Relaxed crystal structures

Cs2YbCl4 (I4/mmm), relaxed in r2SCAN:
{"group": "I4/mmm", "cell": {"a": 5.378, "c": 17.32}, "sites": [["Cs", "4e", 0, 0, 0.3569], ["Yb", "2a", 0, 0, 0], ["Cl", "4c", 0, 0.5, 0], ["Cl", "4e", 0, 0, 0.1575]]}

Cs2CaI2Cl2 (I4/mmm), relaxed in r2SCAN:
{"group": "I4/mmm", "cell": {"a": 5.486, "c": 19.157}, "sites": [["Cs", "4e", 0, 0, 0.3678], ["Ca", "2a", 0, 0, 0], ["Cl", "4c", 0, 0.5, 0], ["I", "4e", 0, 0, 0.1637]]}

Cs2CdI2Cl2 (I4/mmm), relaxed in r2SCAN:
{"group": "I4/mmm", "cell": {"a": 5.484, "c": 18.383}, "sites": [["Cs", "4e", 0, 0, 0.3732], ["Cd", "2a", 0, 0, 0], ["Cl", "4c", 0, 0.5, 0], ["I", "4e", 0, 0, 0.1581]]}
